Relaxed point defects in ErSiO (R-3m)

Each is one defect in a periodic cell, named by the atoms that it adds and removes. Nearby atoms may have rearranged, and its site needn't be the most stable one. Unless it was free, the lattice is the bulk crystal's, which may come from another functional.

Er in place of one O atom (Er17O15Si16, charge -1, atomic moments summing to 1.3 μB), loosely relaxed in r2SCAN:
48
Lattice="-7.4917 -6.488 0 7.4917 -6.488 0 1.8729 -5.4066 8.2243" pbc="T T T"
Si 0.004 -10.696 0.366
Si -5.459 -7.662 0.366
Si 5.463 -7.64 0.369
Si -1.868 -7.57 0.509
Si 1.856 -7.576 0.504
Si -0.026 -4.399 0.455
Si -3.684 -4.334 0.492
Si 3.706 -4.313 0.469
Er 0.008 -13.023 1.421
Er -0.01 -8.709 2.741
Er -3.79 -8.566 2.725
Er 3.783 -8.576 2.738
Er -2.194 -11.686 2.797
Er 2.174 -11.674 2.802
Er -1.79 -5.439 2.756
Er 1.785 -5.439 2.754
Er 0.002 -2.616 2.827
O 5.495 -9.794 3.295
O -1.945 -9.613 3.292
O 1.923 -9.599 3.297
O 0.003 -6.601 3.284
O -3.658 -6.475 3.306
O 3.631 -6.489 3.307
O 1.996 -3.313 3.274
O 0.021 -15.127 4.97
O -1.915 -11.863 4.974
O 5.636 -11.925 5.042
O 1.929 -11.842 4.979
O -0.009 -8.683 5.021
O -3.772 -8.618 5.014
O 3.778 -8.633 5.034
O 1.873 -5.425 5.056
Er 0 -12.937 5.345
Er 5.632 -9.758 5.539
Er -5.609 -9.746 5.537
Er -1.894 -9.7 5.549
Er 3.766 -12.978 5.558
Er 1.893 -9.69 5.564
Er 0.011 -6.504 5.557
Er 3.73 -6.51 5.575
Si -1.763 -14.074 7.661
Si 5.532 -14.1 7.713
Si 1.852 -13.944 7.708
Si -0.005 -10.851 7.706
Si -3.683 -10.774 7.741
Si 3.736 -10.816 7.743
Si 7.442 -10.773 7.724
Si 1.867 -7.616 7.745

Er in place of one O atom (Er17O15Si16, charge +2, atomic moments summing to 0.9 μB), loosely relaxed in r2SCAN:
48
Lattice="-7.4917 -6.488 0 7.4917 -6.488 0 1.8729 -5.4066 8.2243" pbc="T T T"
Si 0.024 -10.644 0.363
Si -5.452 -7.66 0.36
Si 5.478 -7.651 0.42
Si -1.878 -7.555 0.53
Si 1.874 -7.566 0.519
Si -0.012 -4.395 0.503
Si -3.711 -4.326 0.52
Si 3.703 -4.31 0.501
Er 0.039 -12.977 1.334
Er -1.854 -5.457 2.746
Er 1.836 -5.462 2.742
Er -2.163 -11.697 2.783
Er 2.093 -11.715 2.812
Er -0.011 -8.656 2.762
Er -3.796 -8.596 2.761
Er 3.761 -8.63 2.768
Er 0.004 -2.516 2.805
O 5.548 -9.806 3.287
O -1.927 -9.631 3.278
O 1.899 -9.641 3.298
O -3.715 -6.473 3.288
O -0.001 -6.524 3.274
O 3.674 -6.508 3.277
O 1.928 -3.334 3.289
O 0.005 -15.142 4.971
O -1.873 -11.89 4.951
O 1.892 -11.863 4.977
O 5.642 -11.917 5.022
O -0.003 -8.659 5.014
O -3.758 -8.623 5.016
O 3.768 -8.642 5.034
O 1.867 -5.422 5.053
Er 0.005 -12.967 5.424
Er 3.763 -12.967 5.542
Er 5.605 -9.753 5.541
Er -5.592 -9.738 5.53
Er -1.869 -9.714 5.53
Er 0.007 -6.501 5.531
Er 3.743 -6.495 5.529
Er 1.878 -9.707 5.559
Si -1.746 -14.09 7.677
Si 5.534 -14.103 7.721
Si 1.861 -13.924 7.704
Si -3.668 -10.775 7.685
Si -0.013 -10.83 7.74
Si 3.745 -10.817 7.748
Si 7.442 -10.775 7.738
Si 1.875 -7.647 7.747

Er in place of one O atom (Er17O15Si16, charge -2, atomic moments summing to 0.7 μB), loosely relaxed in r2SCAN:
48
Lattice="-7.4917 -6.488 0 7.4917 -6.488 0 1.8729 -5.4066 8.2243" pbc="T T T"
Si -5.482 -7.678 0.344
Si -0.031 -10.7 0.375
Si 5.426 -7.608 0.378
Si -0.02 -4.399 0.448
Si -1.843 -7.579 0.507
Si 1.881 -7.575 0.497
Si -3.674 -4.346 0.483
Si 3.702 -4.303 0.466
Er -0.028 -13.026 1.403
Er -0.014 -8.708 2.74
Er -3.791 -8.563 2.704
Er 3.788 -8.577 2.732
Er -1.78 -5.436 2.747
Er -2.214 -11.679 2.802
Er 2.178 -11.685 2.796
Er 1.796 -5.44 2.751
Er 0.016 -2.62 2.827
O 5.505 -9.793 3.295
O -1.946 -9.604 3.303
O 1.914 -9.599 3.294
O 0.013 -6.597 3.293
O -3.649 -6.477 3.301
O 3.63 -6.492 3.319
O 2.008 -3.32 3.277
O 0.029 -15.129 4.969
O -1.922 -11.856 4.976
O 5.638 -11.927 5.039
O 1.933 -11.849 4.978
O -0.015 -8.684 5.024
O -3.778 -8.613 5.012
O 3.782 -8.637 5.013
O 1.87 -5.424 5.058
Er -0.007 -12.94 5.34
Er 5.635 -9.754 5.543
Er 3.769 -12.977 5.558
Er -5.605 -9.751 5.553
Er -1.905 -9.698 5.558
Er 1.897 -9.689 5.565
Er 0.02 -6.508 5.577
Er 3.728 -6.523 5.596
Si -1.767 -14.058 7.667
Si 5.546 -14.108 7.702
Si 1.867 -13.948 7.715
Si 0.009 -10.857 7.704
Si 3.737 -10.81 7.74
Si 7.408 -10.759 7.724
Si 1.898 -7.616 7.74
Si -3.698 -10.773 7.77

Er in place of one O atom (Er17O15Si16, charge +4, atomic moments summing to 0.5 μB), loosely relaxed in r2SCAN:
48
Lattice="-7.4917 -6.488 0 7.4917 -6.488 0 1.8729 -5.4066 8.2243" pbc="T T T"
Si 0.002 -10.549 0.413
Si -5.389 -7.71 0.427
Si 5.393 -7.692 0.421
Si -1.871 -7.55 0.533
Si 1.878 -7.551 0.537
Si -0.003 -4.416 0.523
Si -3.686 -4.312 0.542
Si 3.679 -4.321 0.53
Er -0.005 -12.98 0.957
Er -2.093 -11.767 2.78
Er 2.08 -11.757 2.773
Er -3.756 -8.641 2.787
Er -0.001 -8.622 2.782
Er 3.737 -8.636 2.786
Er -1.856 -5.441 2.765
Er 1.844 -5.443 2.769
Er -0.007 -2.423 2.782
O 5.579 -9.781 3.276
O -1.891 -9.683 3.274
O 1.881 -9.675 3.28
O -3.711 -6.496 3.273
O -0.002 -6.498 3.293
O 3.692 -6.491 3.284
O 1.894 -3.303 3.282
O 1.852 -11.903 4.948
O 0.009 -15.09 4.954
O -1.846 -11.921 4.961
O 5.635 -11.901 5.035
O -3.749 -8.648 5.025
O 0.007 -8.644 5.029
O 3.754 -8.636 5.033
O 1.875 -5.404 5.067
Er 0.009 -12.966 5.542
Er 3.756 -12.97 5.519
Er -5.605 -9.722 5.517
Er -1.846 -9.729 5.517
Er 1.872 -9.736 5.531
Er 5.6 -9.739 5.517
Er 0.005 -6.489 5.531
Er 3.744 -6.491 5.53
Si -1.727 -14.122 7.716
Si 5.483 -14.123 7.713
Si 1.879 -13.885 7.712
Si -3.626 -10.749 7.737
Si 7.378 -10.732 7.739
Si 1.873 -7.715 7.747
Si -0.008 -10.818 7.761
Si 3.743 -10.822 7.752

Si in place of one Er atom (Er15O16Si17, charge -1), loosely relaxed in r2SCAN:
48
Lattice="-7.4917 -6.488 0 7.4917 -6.488 0 1.8729 -5.4066 8.2243" pbc="T T T"
Si 0.018 -10.83 0.498
Si -5.638 -7.568 0.539
Si -1.853 -7.58 0.477
Si 1.877 -7.575 0.498
Si 5.646 -7.575 0.52
Si -3.734 -4.347 0.506
Si -0.011 -4.334 0.489
Si 3.766 -4.309 0.467
Er -1.899 -11.875 2.65
Er -3.722 -8.662 2.697
Er -0.016 -8.627 2.692
Er 3.716 -8.642 2.699
Er -1.885 -5.412 2.701
Er 1.872 -5.405 2.697
Er 1.91 -11.882 2.767
Er 7.485 -8.695 2.783
O 1.829 -9.677 3.209
O 5.549 -9.747 3.214
O -3.728 -6.538 3.212
O 3.761 -6.469 3.245
O 1.929 -3.264 3.206
O -1.856 -9.758 3.25
O 0.006 -6.478 3.251
O -0.04 -12.972 3.527
O -1.86 -11.888 4.948
O 2.133 -11.731 4.904
O 7.49 -8.984 4.917
O 5.619 -11.911 4.976
O -3.703 -8.658 4.975
O -0.013 -8.617 4.985
O 3.734 -8.627 4.967
O 1.898 -5.413 4.986
Si -0.367 -12.788 5.321
Er 3.737 -12.979 5.519
Er 5.605 -9.758 5.501
Er -5.601 -9.728 5.516
Er -1.849 -9.7 5.528
Er 1.873 -9.72 5.506
Er 0.008 -6.459 5.52
Er 3.731 -6.512 5.529
Si 1.876 -14.055 7.715
Si -1.865 -14.009 7.726
Si 0 -10.842 7.719
Si 7.507 -10.823 7.744
Si 5.638 -14.054 7.773
Si -3.731 -10.823 7.75
Si 3.754 -10.803 7.762
Si 1.881 -7.564 7.752

Si in place of one Er atom (Er15O16Si17, charge -3), loosely relaxed in r2SCAN:
48
Lattice="-7.4917 -6.488 0 7.4917 -6.488 0 1.8729 -5.4066 8.2243" pbc="T T T"
Si -0.022 -10.818 0.513
Si -5.64 -7.556 0.534
Si -1.873 -7.559 0.458
Si 1.874 -7.564 0.523
Si -3.752 -4.32 0.514
Si -0.018 -4.311 0.536
Si 3.746 -4.308 0.509
Si 5.644 -7.567 0.575
Er 1.873 -11.907 2.661
Er 3.691 -8.661 2.706
Er -3.73 -8.61 2.721
Er -0.019 -8.607 2.693
Er -1.888 -5.378 2.704
Er 1.88 -5.402 2.719
Er -1.907 -11.881 2.786
Er 7.532 -8.691 2.802
O -1.822 -9.691 3.202
O 1.812 -9.725 3.236
O 5.492 -9.741 3.206
O -3.72 -6.467 3.211
O 3.711 -6.528 3.224
O 1.985 -3.3 3.195
O -0.009 -6.455 3.254
O -0.034 -12.928 3.425
O -2.164 -11.713 4.909
O 7.418 -9.255 4.857
O 5.571 -11.921 4.977
O 1.877 -11.786 4.954
O -3.596 -8.66 4.975
O 0.006 -8.57 4.981
O 3.674 -8.645 4.984
O 1.885 -5.394 4.991
Si 0.697 -13.191 5.11
Er 3.67 -13.037 5.497
Er 5.537 -9.767 5.529
Er -1.826 -9.748 5.529
Er 1.813 -9.687 5.532
Er -5.587 -9.6 5.481
Er 3.751 -6.466 5.525
Er -0.002 -6.403 5.522
Si -1.875 -14.025 7.705
Si -0.003 -10.798 7.742
Si 1.89 -14.037 7.766
Si 5.63 -14.023 7.783
Si -3.762 -10.787 7.764
Si 3.725 -10.797 7.768
Si 7.475 -10.828 7.767
Si 1.868 -7.55 7.775

Si in place of one Er atom (Er15O16Si17, charge -2, atomic moments summing to 0.5 μB), loosely relaxed in r2SCAN:
48
Lattice="-7.4917 -6.488 0 7.4917 -6.488 0 1.8729 -5.4066 8.2243" pbc="T T T"
Si -0.011 -10.843 0.512
Si -5.634 -7.581 0.513
Si -1.862 -7.567 0.458
Si 1.868 -7.572 0.533
Si -3.738 -4.321 0.498
Si -0.022 -4.326 0.535
Si 3.734 -4.313 0.515
Si 5.647 -7.561 0.561
Er 1.909 -11.872 2.621
Er -3.723 -8.638 2.7
Er -0.011 -8.615 2.692
Er 3.699 -8.648 2.705
Er -1.899 -5.407 2.705
Er 1.871 -5.396 2.718
Er -1.903 -11.884 2.779
Er 7.484 -8.712 2.79
O 5.51 -9.758 3.207
O -1.83 -9.692 3.202
O 1.829 -9.728 3.227
O -3.763 -6.49 3.228
O 3.708 -6.52 3.224
O 1.941 -3.253 3.211
O -0.011 -6.463 3.256
O 0.057 -12.958 3.445
O 1.921 -11.791 4.919
O -2.152 -11.723 4.896
O 7.424 -9.127 4.885
O 5.574 -11.934 4.981
O -3.653 -8.654 4.971
O 0.007 -8.59 4.979
O 3.697 -8.642 4.975
O 1.875 -5.385 4.993
Si 0.587 -12.972 5.183
Er 3.698 -13.037 5.523
Er 5.551 -9.772 5.523
Er -5.603 -9.657 5.504
Er -1.845 -9.743 5.52
Er 1.836 -9.676 5.527
Er 3.75 -6.471 5.527
Er -0.003 -6.435 5.524
Si -1.867 -14.037 7.714
Si 0.002 -10.816 7.725
Si 1.895 -14.064 7.776
Si 5.633 -14.02 7.79
Si -3.745 -10.806 7.754
Si 3.721 -10.811 7.774
Si 7.467 -10.82 7.766
Si 1.859 -7.567 7.766

Si in place of one O atom (Er16O15Si17, charge +2), loosely relaxed in r2SCAN:
48
Lattice="-7.4917 -6.488 0 7.4917 -6.488 0 1.8729 -5.4066 8.2243" pbc="T T T"
Si 0.013 -10.746 0.452
Si -1.881 -7.576 0.485
Si 1.876 -7.584 0.468
Si 5.782 -7.451 0.516
Si -5.781 -7.434 0.5
Si -0.009 -4.391 0.485
Si -3.699 -4.282 0.462
Si 3.705 -4.284 0.465
Si 0.024 -13.296 2.259
Er -2.074 -11.692 2.642
Er 2.073 -11.667 2.646
Er -0.01 -8.637 2.724
Er -1.882 -5.516 2.728
Er 1.877 -5.495 2.737
Er -3.771 -8.615 2.771
Er 3.774 -8.618 2.761
Er -0.013 -2.769 2.868
O -3.765 -6.485 3.24
O 3.74 -6.482 3.245
O 5.474 -9.879 3.295
O -1.904 -9.632 3.264
O 1.899 -9.6 3.272
O 0.009 -6.512 3.273
O 1.997 -3.366 3.309
O -1.811 -11.9 4.91
O 1.835 -11.855 4.909
O -0.04 -15.238 5.042
O 5.617 -11.956 5.022
O -0.007 -8.656 5.009
O 3.778 -8.619 5.044
O -3.711 -8.609 5.062
O 1.888 -5.431 5.051
Er 0.026 -13.001 5.438
Er 3.696 -12.944 5.526
Er -1.845 -9.744 5.523
Er 1.876 -9.694 5.52
Er 0.02 -6.497 5.545
Er 3.772 -6.47 5.529
Er 5.57 -9.805 5.572
Er -5.567 -9.738 5.572
Si 1.855 -14.006 7.694
Si -0.007 -10.83 7.745
Si -3.717 -10.725 7.723
Si 1.869 -7.615 7.737
Si 3.739 -10.82 7.761
Si 7.486 -10.731 7.752
Si -1.962 -13.965 7.89
Si 5.714 -13.975 7.888

Si in place of one O atom (Er16O15Si17, charge +4), loosely relaxed in r2SCAN:
48
Lattice="-7.4917 -6.488 0 7.4917 -6.488 0 1.8729 -5.4066 8.2243" pbc="T T T"
Si 0.009 -10.743 0.492
Si -5.54 -7.615 0.485
Si 1.877 -7.557 0.54
Si 5.54 -7.623 0.466
Si 0.003 -4.354 0.534
Si 3.741 -4.352 0.509
Si -3.748 -4.334 0.531
Si -1.856 -7.557 0.564
Si -0.009 -12.994 1.175
Er -2.059 -11.782 2.744
Er 2.054 -11.79 2.74
Er -0.01 -2.41 2.72
Er -3.741 -8.643 2.786
Er 0.007 -8.625 2.777
Er 3.728 -8.639 2.776
Er -1.861 -5.437 2.779
Er 1.849 -5.44 2.773
O 5.57 -9.766 3.279
O -1.872 -9.698 3.287
O 1.878 -9.711 3.29
O -3.721 -6.5 3.29
O -0.005 -6.491 3.3
O 3.716 -6.491 3.278
O 1.899 -3.282 3.274
O -0.002 -15.037 4.929
O 1.794 -11.956 4.957
O -1.793 -11.947 4.957
O -3.729 -8.659 5.047
O 0.025 -8.645 5.043
O 3.73 -8.633 5.043
O 5.631 -11.886 5.062
O 1.885 -5.396 5.055
Er 3.744 -12.974 5.549
Er 1.868 -9.77 5.541
Er -5.607 -9.706 5.514
Er -1.823 -9.735 5.536
Er 5.589 -9.713 5.529
Er 0.005 -6.487 5.542
Er 3.764 -6.487 5.529
Er -0.003 -12.99 5.738
Si -1.787 -14.085 7.804
Si 5.53 -14.092 7.772
Si 1.887 -13.993 7.801
Si -3.727 -10.815 7.794
Si -0.004 -10.791 7.811
Si 3.741 -10.806 7.776
Si 7.48 -10.81 7.791
Si 1.88 -7.586 7.816

Si in place of one O atom (Er16O15Si17, charge -2), loosely relaxed in r2SCAN:
48
Lattice="-7.4917 -6.488 0 7.4917 -6.488 0 1.8729 -5.4066 8.2243" pbc="T T T"
Si -1.876 -7.594 0.413
Si 1.871 -7.604 0.416
Si -0.02 -4.374 0.421
Si -3.703 -4.312 0.399
Si 3.712 -4.287 0.403
Si -5.617 -7.569 0.548
Si -0.002 -10.811 0.563
Si 5.631 -7.571 0.577
Si -0.013 -12.994 2.468
Er -2.178 -11.667 2.669
Er 2.163 -11.671 2.653
Er -0.006 -8.683 2.682
Er -3.835 -8.598 2.678
Er 3.827 -8.587 2.686
Er -1.844 -5.472 2.686
Er 1.834 -5.472 2.691
Er -0.003 -2.541 2.694
O 1.931 -9.576 3.244
O -0.006 -6.53 3.237
O 5.531 -9.854 3.268
O -1.929 -9.584 3.251
O -3.664 -6.501 3.261
O 3.652 -6.492 3.266
O 1.938 -3.374 3.253
O 0.015 -15.241 4.941
O -1.927 -11.828 4.946
O 1.95 -11.804 4.916
O 5.659 -11.923 4.995
O -3.798 -8.655 4.962
O 0.01 -8.659 4.976
O 3.793 -8.619 4.998
O 1.85 -5.438 5
Er 0.01 -12.976 5.302
Er 3.748 -12.987 5.507
Er -5.61 -9.765 5.545
Er -1.892 -9.681 5.511
Er 1.9 -9.694 5.507
Er 5.62 -9.743 5.528
Er 3.75 -6.477 5.549
Er 0 -6.508 5.559
Si 1.858 -14.053 7.63
Si -1.857 -14.026 7.618
Si 5.625 -14.048 7.651
Si 0 -10.842 7.65
Si 3.741 -10.819 7.702
Si -3.75 -10.808 7.762
Si 7.491 -10.821 7.783
Si 1.874 -7.558 7.778

Si in place of one O atom (Er16O15Si17, charge +1, atomic moments summing to 0.6 μB), loosely relaxed in r2SCAN:
48
Lattice="-7.4917 -6.488 0 7.4917 -6.488 0 1.8729 -5.4066 8.2243" pbc="T T T"
Si -3.685 -4.291 0.438
Si 0.022 -10.759 0.471
Si -1.895 -7.585 0.482
Si 1.847 -7.594 0.456
Si 5.662 -7.533 0.544
Si -5.825 -7.431 0.537
Si -0.014 -4.391 0.476
Si 3.712 -4.294 0.47
Si 0.17 -13.196 2.387
Er -2.053 -11.735 2.636
Er 2.188 -11.612 2.68
Er -0.015 -8.652 2.721
Er 3.794 -8.586 2.732
Er -1.855 -5.506 2.723
Er 1.866 -5.489 2.729
Er -3.792 -8.63 2.77
Er -0.048 -2.698 2.817
O 5.465 -9.873 3.309
O -1.914 -9.652 3.257
O 1.91 -9.556 3.28
O -3.705 -6.503 3.253
O 0.009 -6.523 3.275
O 3.724 -6.469 3.261
O 1.939 -3.369 3.286
O -1.796 -11.919 4.912
O 1.925 -11.807 4.933
O -0.062 -15.234 5.033
O 5.636 -11.942 5.024
O -0.013 -8.666 5.008
O -3.751 -8.649 5.028
O 3.788 -8.597 5.042
O 1.879 -5.432 5.047
Er 0.08 -12.981 5.391
Er 3.735 -12.976 5.533
Er -1.859 -9.743 5.518
Er 1.893 -9.672 5.533
Er 3.773 -6.461 5.535
Er 5.567 -9.795 5.577
Er -5.607 -9.747 5.564
Er 0.01 -6.505 5.558
Si 1.831 -14.02 7.676
Si 0.005 -10.846 7.719
Si -3.718 -10.735 7.728
Si 5.63 -14.018 7.771
Si 3.743 -10.821 7.763
Si 7.496 -10.778 7.78
Si 1.826 -7.602 7.765
Si -1.992 -13.965 7.903

Si in place of one O atom (Er16O15Si17, charge +3, atomic moments summing to 0.5 μB), loosely relaxed in r2SCAN:
48
Lattice="-7.4917 -6.488 0 7.4917 -6.488 0 1.8729 -5.4066 8.2243" pbc="T T T"
Si 0.023 -10.782 0.489
Si -5.55 -7.598 0.472
Si 1.873 -7.557 0.532
Si 5.545 -7.611 0.461
Si 3.739 -4.353 0.517
Si -3.744 -4.332 0.539
Si 0.003 -4.345 0.531
Si -1.852 -7.558 0.56
Si -0.012 -13.007 1.247
Er -0.009 -2.398 2.744
Er -2.056 -11.791 2.752
Er 2.038 -11.79 2.752
Er -3.748 -8.64 2.775
Er 0.003 -8.631 2.773
Er 3.736 -8.642 2.77
Er -1.863 -5.437 2.77
Er 1.849 -5.437 2.767
O 5.577 -9.769 3.283
O -1.88 -9.7 3.282
O 1.881 -9.704 3.295
O -3.726 -6.498 3.29
O -0.004 -6.495 3.3
O 3.709 -6.496 3.289
O 1.898 -3.284 3.28
O 0.003 -15.053 4.946
O -1.802 -11.944 4.956
O 1.812 -11.942 4.971
O 5.626 -11.892 5.049
O -3.737 -8.654 5.037
O 0.015 -8.647 5.038
O 3.749 -8.638 5.044
O 1.881 -5.397 5.051
Er -5.608 -9.715 5.526
Er -1.838 -9.734 5.539
Er 1.874 -9.749 5.549
Er 5.604 -9.722 5.541
Er 3.754 -6.487 5.545
Er 3.748 -12.975 5.554
Er 0.004 -6.488 5.55
Er -0.006 -12.978 5.695
Si -1.783 -14.08 7.81
Si 5.534 -14.09 7.773
Si 1.883 -14.013 7.809
Si -3.703 -10.811 7.753
Si -0.006 -10.79 7.8
Si 3.741 -10.8 7.766
Si 7.475 -10.803 7.768
Si 1.878 -7.578 7.788

Si in place of one O atom (Er16O15Si17, charge -1, atomic moments summing to 0.5 μB), loosely relaxed in r2SCAN:
48
Lattice="-7.4917 -6.488 0 7.4917 -6.488 0 1.8729 -5.4066 8.2243" pbc="T T T"
Si -1.873 -7.596 0.424
Si 1.868 -7.604 0.422
Si -0.017 -4.377 0.425
Si -3.693 -4.315 0.399
Si 3.705 -4.29 0.407
Si 0.001 -10.855 0.531
Si -5.635 -7.555 0.531
Si 5.64 -7.564 0.548
Si -0.007 -12.932 2.481
Er -2.216 -11.674 2.673
Er 2.205 -11.673 2.665
Er -0.006 -8.68 2.688
Er -3.828 -8.603 2.68
Er 3.819 -8.598 2.685
Er -1.837 -5.473 2.686
Er 1.828 -5.467 2.69
Er -0.006 -2.51 2.686
O -1.929 -9.595 3.237
O 1.926 -9.586 3.237
O -0.002 -6.536 3.236
O 1.924 -3.357 3.241
O 5.544 -9.844 3.256
O -3.654 -6.512 3.265
O 3.639 -6.506 3.264
O 0.007 -15.204 4.94
O -1.933 -11.84 4.941
O 1.956 -11.826 4.927
O 5.66 -11.919 4.994
O -3.791 -8.656 4.972
O 0.007 -8.663 4.977
O 3.794 -8.626 4.994
O 1.849 -5.425 5.004
Er 0.011 -12.958 5.316
Er 3.762 -12.986 5.514
Er -5.619 -9.754 5.531
Er -1.893 -9.693 5.504
Er 1.899 -9.702 5.502
Er 5.623 -9.743 5.517
Er 0.002 -6.51 5.548
Er 3.738 -6.483 5.542
Si 1.857 -14.073 7.673
Si -1.868 -14.026 7.662
Si 5.63 -14.049 7.683
Si -3.736 -10.803 7.749
Si 0.009 -10.849 7.657
Si 3.74 -10.824 7.704
Si 7.48 -10.813 7.766
Si 1.874 -7.567 7.764

O in place of one Er atom (Er15O17Si16, charge -3), loosely relaxed in r2SCAN:
48
Lattice="-7.4917 -6.488 0 7.4917 -6.488 0 1.8729 -5.4066 8.2243" pbc="T T T"
Si 0.068 -10.826 0.433
Si -1.801 -7.593 0.407
Si -5.549 -7.615 0.497
Si 1.924 -7.61 0.51
Si -3.682 -4.375 0.48
Si 3.812 -4.35 0.515
Si 5.663 -7.635 0.551
Si 0.035 -4.357 0.566
Er 3.758 -8.765 2.732
Er 0.108 -8.604 2.699
Er -1.821 -5.463 2.734
Er 1.907 -11.969 2.815
Er -3.648 -8.839 2.832
Er -1.897 -11.904 2.9
Er 7.456 -8.611 2.858
Er 2.06 -5.335 2.854
O 0.048 -12.97 3.019
O 1.815 -3.128 3.136
O -1.627 -9.712 3.183
O 1.875 -9.745 3.235
O 3.775 -6.708 3.204
O -3.652 -6.577 3.225
O 5.582 -9.811 3.271
O 0.052 -6.487 3.272
O -3.727 -10.826 4.085
O 2.187 -11.749 4.947
O 5.677 -11.907 5.027
O 7.566 -9.025 5.002
O 0.047 -8.667 5.008
O 3.785 -8.673 5.041
O -1.706 -12.028 5.065
O -3.624 -8.527 5.085
O 1.792 -5.528 5.105
Er -1.871 -9.919 5.435
Er -5.428 -9.815 5.42
Er 3.863 -6.394 5.449
Er 1.908 -9.751 5.545
Er 3.8 -12.943 5.555
Er 5.684 -9.74 5.559
Er -0.007 -6.559 5.565
Si 1.932 -14.069 7.721
Si 0.068 -10.83 7.735
Si -1.806 -14.089 7.793
Si 5.667 -14.087 7.788
Si -3.686 -10.859 7.793
Si 1.93 -7.603 7.823
Si 7.547 -10.868 7.861
Si 3.795 -10.823 7.858

O in place of one Er atom (Er15O17Si16, charge -5), loosely relaxed in r2SCAN:
48
Lattice="-7.4917 -6.488 0 7.4917 -6.488 0 1.8729 -5.4066 8.2243" pbc="T T T"
Si 0.063 -10.819 0.504
Si -5.543 -7.62 0.544
Si -1.806 -7.601 0.457
Si 1.93 -7.605 0.536
Si -3.689 -4.383 0.51
Si 3.823 -4.352 0.546
Si 5.664 -7.637 0.566
Si 0.035 -4.357 0.59
Er 3.767 -8.761 2.73
Er 0.092 -8.605 2.686
Er -1.826 -5.47 2.728
Er 1.886 -11.964 2.794
Er -3.66 -8.822 2.816
Er 7.466 -8.623 2.839
Er -1.878 -11.891 2.883
Er 2.077 -5.348 2.851
O 0.04 -12.988 3.031
O 1.819 -3.158 3.147
O -1.653 -9.694 3.208
O 1.876 -9.726 3.246
O 3.814 -6.708 3.22
O -3.667 -6.567 3.229
O 5.588 -9.816 3.282
O 0.055 -6.486 3.279
O -3.736 -10.845 4.121
O 2.17 -11.74 4.928
O -1.681 -11.998 5.048
O 5.662 -11.921 5.015
O 7.572 -9.021 4.983
O 0.04 -8.658 4.998
O 3.786 -8.684 5.024
O -3.632 -8.523 5.054
O 1.8 -5.549 5.095
Er -1.877 -9.911 5.443
Er -5.428 -9.824 5.428
Er 1.903 -9.743 5.543
Er 3.885 -6.38 5.452
Er 3.769 -12.947 5.557
Er 5.694 -9.739 5.567
Er -0.003 -6.551 5.574
Si -1.807 -14.092 7.734
Si 1.933 -14.063 7.688
Si 0.069 -10.834 7.727
Si 5.667 -14.094 7.773
Si -3.694 -10.86 7.778
Si 7.553 -10.872 7.808
Si 3.799 -10.817 7.835
Si 1.935 -7.604 7.799

O in place of one Er atom (Er15O17Si16, charge -4, atomic moments summing to 0.5 μB), loosely relaxed in r2SCAN:
48
Lattice="-7.4917 -6.488 0 7.4917 -6.488 0 1.8729 -5.4066 8.2243" pbc="T T T"
Si -1.8 -7.594 0.435
Si 0.072 -10.828 0.47
Si -5.549 -7.623 0.522
Si 1.924 -7.614 0.524
Si -3.687 -4.375 0.495
Si 3.813 -4.349 0.534
Si 5.664 -7.627 0.561
Si 0.037 -4.36 0.578
Er 3.764 -8.761 2.731
Er 0.1 -8.606 2.692
Er -1.824 -5.468 2.732
Er 1.898 -11.965 2.805
Er -3.654 -8.833 2.828
Er 7.459 -8.617 2.849
Er -1.886 -11.899 2.891
Er 2.067 -5.342 2.855
O 0.045 -12.979 3.023
O 1.815 -3.142 3.139
O -1.638 -9.705 3.194
O 1.877 -9.734 3.24
O 3.793 -6.706 3.212
O -3.661 -6.57 3.227
O 5.585 -9.814 3.276
O 0.054 -6.487 3.275
O -3.733 -10.83 4.102
O 2.179 -11.744 4.939
O 5.671 -11.913 5.021
O 7.569 -9.024 4.992
O 0.044 -8.663 5.004
O 3.787 -8.677 5.033
O -1.698 -12.013 5.055
O -3.627 -8.523 5.072
O 1.796 -5.538 5.101
Er -1.874 -9.914 5.437
Er -5.426 -9.82 5.424
Er 3.873 -6.39 5.45
Er 1.907 -9.747 5.543
Er 3.785 -12.945 5.555
Er 5.689 -9.74 5.563
Er -0.004 -6.554 5.569
Si 1.929 -14.071 7.7
Si 0.066 -10.83 7.731
Si -1.803 -14.088 7.764
Si 5.671 -14.086 7.78
Si -3.685 -10.866 7.783
Si 7.548 -10.863 7.832
Si 3.797 -10.826 7.846
Si 1.927 -7.605 7.812

O in place of one Si atom (Er16O17Si15, charge -2), loosely relaxed in r2SCAN:
48
Lattice="-7.4917 -6.488 0 7.4917 -6.488 0 1.8729 -5.4066 8.2243" pbc="T T T"
Si -1.864 -7.257 0.006
Si -5.597 -7.518 0.414
Si 1.848 -7.509 0.44
Si 5.613 -7.545 0.429
Si -3.636 -4.383 0.362
Si -0.094 -4.388 0.42
Si 3.757 -4.303 0.442
Si -0.016 -10.787 0.456
O -1.892 -7.399 1.718
Er 3.719 -8.608 2.636
Er 7.506 -8.644 2.624
Er -3.694 -8.521 2.637
Er -1.874 -11.839 2.679
Er 1.838 -11.795 2.661
Er -0.076 -8.548 2.665
Er -1.885 -5.364 2.673
Er 1.876 -5.342 2.662
O -0.009 -12.954 3.195
O -1.893 -9.719 3.236
O 1.846 -9.651 3.22
O 5.601 -9.659 3.214
O 3.758 -6.443 3.223
O 1.903 -3.193 3.21
O -3.841 -6.361 3.284
O 0.056 -6.425 3.299
O 0.019 -15.135 4.909
O -3.729 -8.561 4.908
O 3.736 -8.605 4.927
O 5.624 -11.859 4.964
O -1.836 -11.835 4.994
O 1.79 -11.794 5.007
O -0.025 -8.643 5.019
O 1.907 -5.35 4.978
Er -0.005 -13.007 5.46
Er 3.721 -12.896 5.519
Er -5.585 -9.683 5.478
Er -1.94 -9.656 5.544
Er 5.612 -9.69 5.488
Er 1.912 -9.644 5.528
Er 0.021 -6.449 5.527
Er 3.759 -6.44 5.512
Si 5.591 -14.056 7.747
Si -1.864 -14.042 7.652
Si 1.872 -14.039 7.674
Si 7.494 -10.773 7.702
Si -3.738 -10.723 7.738
Si 3.726 -10.729 7.739
Si 1.879 -7.583 7.748
